Relaxed structures: P212121 BaGeO3(001) on C2/m Ga2O3(100)

2 cells of BaGeO3(001) on 3 of Ga2O3(100), with [010] along [001]; the film is strained by +1.9% and −0.8% in the plane and −0.4% along its normal. The learned potential PET-MAD placed the film on the substrate, for up to three pairs of terminations. DFT then relaxed up to 6 Å on each side of the interface, with the rest of the substrate held and the rest of the film rigid, and the same atoms of each slab alone.

The interface (12 Ba, 48 Ga, 12 Ge and 108 O atoms), relaxed in r2SCAN+rVV10:
180
Lattice="0 5.807 0 -9.119 0 0 0 0 56" pbc="T T F"
O -7.601 1.219 7.554
O -4.562 1.219 7.554
O -1.522 1.219 7.554
O -7.599 4.522 7.572
O -4.56 4.522 7.572
O -1.52 4.522 7.572
Ga -6.081 5.777 7.831
Ga -3.042 5.777 7.831
Ga -0.002 5.777 7.831
Ga -7.6 2.866 8.431
Ga -4.56 2.866 8.431
Ga -1.52 2.866 8.431
O -6.08 2.854 9.493
O -3.04 2.854 9.493
O -0.001 2.854 9.493
O -6.079 5.8 9.722
O -3.04 5.8 9.722
O 0 5.8 9.722
Ga -7.599 5.769 10.736
Ga -4.559 5.769 10.736
Ga -1.52 5.769 10.736
Ga -6.081 2.958 11.442
Ga -3.042 2.958 11.442
Ga -0.002 2.958 11.442
O -7.6 1.573 11.646
O -4.561 1.573 11.646
O -1.521 1.573 11.646
O -7.601 4.153 11.577
O -4.561 4.153 11.577
O -1.522 4.153 11.577
O -6.079 2.749 13.466
O -3.04 2.749 13.466
O 0 2.749 13.466
O -6.079 0.141 13.554
O -3.04 0.141 13.554
O 0 0.141 13.554
Ga -7.599 1.353 13.633
Ga -4.559 1.353 13.633
Ga -1.52 1.353 13.633
Ga -6.079 4.341 14.441
Ga -3.04 4.341 14.441
Ga 0 4.341 14.441
O -7.599 4.299 15.48
O -4.559 4.299 15.48
O -1.52 4.299 15.48
O -7.599 1.485 15.564
O -4.559 1.485 15.564
O -1.52 1.485 15.564
Ga -6.079 1.442 16.603
Ga -3.04 1.442 16.603
Ga 0 1.442 16.603
Ga -7.599 4.431 17.41
Ga -4.559 4.431 17.41
Ga -1.52 4.431 17.41
O -6.079 5.643 17.49
O -3.04 5.643 17.49
O 0 5.643 17.49
O -6.079 3.035 17.578
O -3.04 3.035 17.578
O 0 3.035 17.578
O -7.599 4.206 19.407
O -4.559 4.206 19.407
O -1.52 4.206 19.407
O -7.599 1.599 19.495
O -4.559 1.599 19.495
O -1.52 1.599 19.495
Ga -6.079 2.811 19.575
Ga -3.04 2.811 19.575
Ga 0 2.811 19.575
Ga -7.599 5.799 20.383
Ga -4.559 5.799 20.383
Ga -1.52 5.799 20.383
O -6.079 5.756 21.421
O -3.04 5.756 21.421
O 0 5.756 21.421
O -6.079 2.943 21.505
O -3.04 2.943 21.505
O 0 2.943 21.505
Ga -7.599 2.9 22.544
Ga -4.559 2.9 22.544
Ga -1.52 2.9 22.544
Ga -6.079 0.081 23.352
Ga -3.04 0.081 23.352
Ga 0 0.081 23.352
O -7.599 1.293 23.432
O -4.559 1.293 23.432
O -1.52 1.293 23.432
O -7.599 4.492 23.52
O -4.559 4.492 23.52
O -1.52 4.492 23.52
O -6.103 5.658 25.333
O -3.016 5.659 25.335
O -6.102 3.059 25.415
O -3.018 3.063 25.417
O -9.116 5.68 25.372
O -9.115 3.04 25.474
Ga -4.561 4.25 25.488
Ga -7.61 4.269 25.512
Ga -1.504 4.268 25.508
Ga -6.137 1.448 26.28
Ga -2.983 1.451 26.279
Ga -9.114 1.449 26.416
O -4.561 1.418 27.208
O -7.579 1.411 27.434
O -1.533 1.42 27.424
O -4.567 4.409 27.387
O -1.509 4.389 27.444
O -7.599 4.386 27.453
Ga -6.066 4.352 28.446
Ga -3.05 4.373 28.42
Ga -9.117 4.381 28.484
Ga -4.558 1.402 29.056
O -3.152 2.766 29.343
O -3.114 0.135 29.43
Ga -1.564 1.449 29.428
O -5.967 2.75 29.384
O -9.108 2.764 29.429
O -5.997 0.12 29.458
Ga -7.559 1.421 29.45
O -0.008 0.109 29.557
O -1.846 1.789 31.339
O -7.343 1.684 31.383
Ba -4.459 3.711 31.702
Ba -9.028 3.716 31.933
O -2.327 4.798 32.523
Ge -1.865 0.645 32.615
Ge -6.601 0.691 32.575
O -6.703 4.778 32.588
O -4.832 1.067 32.731
O -0.162 0.497 33.156
O -2.508 1.341 34.128
O -6.998 1.285 34.236
Ge -4.285 1.461 34.434
Ge -8.757 1.34 34.64
O -9.114 3.025 34.714
O -4.52 3.154 34.663
Ba -6.729 4.374 35.367
Ba -2.206 4.392 35.356
O -4.572 0.331 35.708
O -9.046 0.258 35.948
O -6.929 3.172 37.706
O -2.369 3.172 37.706
Ba -4.72 1.474 38.184
Ba -0.161 1.474 38.184
O -6.951 0.193 38.82
O -2.391 0.193 38.82
Ge -7.233 4.3 38.977
Ge -2.674 4.3 38.977
O -9.007 4.174 39.303
O -4.447 4.174 39.303
O -6.728 3.75 40.619
O -2.168 3.75 40.619
Ge -4.955 3.624 40.945
Ge -0.395 3.624 40.945
O -4.67 1.924 41.102
O -0.11 1.924 41.102
Ba -6.998 0.643 41.738
Ba -2.439 0.643 41.738
O -4.65 4.752 42.216
O -0.09 4.752 42.216
O -6.856 1.85 44.073
O -2.296 1.85 44.073
Ba -9.021 3.566 44.572
Ba -4.461 3.566 44.572
O -6.793 4.866 45.276
O -2.234 4.866 45.276
Ge -6.51 0.77 45.37
Ge -1.95 0.77 45.37
O -4.736 0.933 45.636
O -0.176 0.933 45.636
O -7.017 1.318 47.003
O -2.458 1.318 47.003
Ge -8.812 1.354 47.344
Ge -4.252 1.354 47.344
O -9.095 3.043 47.549
O -4.535 3.043 47.549
Ba -6.755 4.399 48.039
Ba -2.195 4.399 48.039
O -9.101 0.067 48.428
O -4.541 0.067 48.428

The strained slab of P212121 BaGeO3(001) alone (12 Ba, 12 Ge and 36 O atoms), relaxed in r2SCAN+rVV10:
60
Lattice="0 5.807 0 -9.119 0 0 0 0 30.24" pbc="T T F"
O -6.8 2.036 6.639
O -2.24 2.036 6.64
Ba -9.014 3.537 7.057
Ba -4.454 3.537 7.057
O -2.231 4.882 7.549
O -6.79 4.881 7.552
Ge -6.509 0.767 7.743
Ge -1.949 0.767 7.743
O -4.716 0.816 8.086
O -0.156 0.815 8.086
O -6.991 1.206 9.444
O -2.431 1.204 9.444
Ge -8.765 1.363 9.72
Ge -4.205 1.363 9.72
O -9.051 3.073 9.811
O -4.49 3.073 9.812
Ba -6.714 4.375 10.512
Ba -2.155 4.376 10.513
O -9.105 0.272 11.01
O -4.546 0.272 11.009
O -6.907 3.182 12.864
O -2.348 3.182 12.864
Ba -4.699 1.484 13.343
Ba -0.139 1.484 13.343
O -6.929 0.203 13.979
O -2.37 0.203 13.979
Ge -7.212 4.31 14.135
Ge -2.652 4.31 14.135
O -8.985 4.184 14.461
O -4.426 4.184 14.461
O -6.706 3.76 15.778
O -2.147 3.76 15.778
Ge -4.933 3.634 16.104
Ge -0.373 3.634 16.104
O -4.648 1.934 16.261
O -0.089 1.934 16.261
Ba -6.977 0.653 16.897
Ba -2.417 0.653 16.897
O -4.628 4.762 17.375
O -0.069 4.762 17.375
O -6.834 1.86 19.232
O -2.275 1.86 19.232
Ba -8.999 3.576 19.731
Ba -4.44 3.576 19.731
O -6.772 4.876 20.435
O -2.212 4.876 20.435
Ge -6.488 0.78 20.529
Ge -1.928 0.78 20.529
O -4.714 0.943 20.795
O -0.155 0.943 20.795
O -6.995 1.328 22.162
O -2.436 1.328 22.162
Ge -8.79 1.364 22.503
Ge -4.231 1.364 22.503
O -9.073 3.053 22.708
O -4.513 3.053 22.708
Ba -6.733 4.409 23.197
Ba -2.174 4.409 23.197
O -9.079 0.077 23.587
O -4.52 0.077 23.587
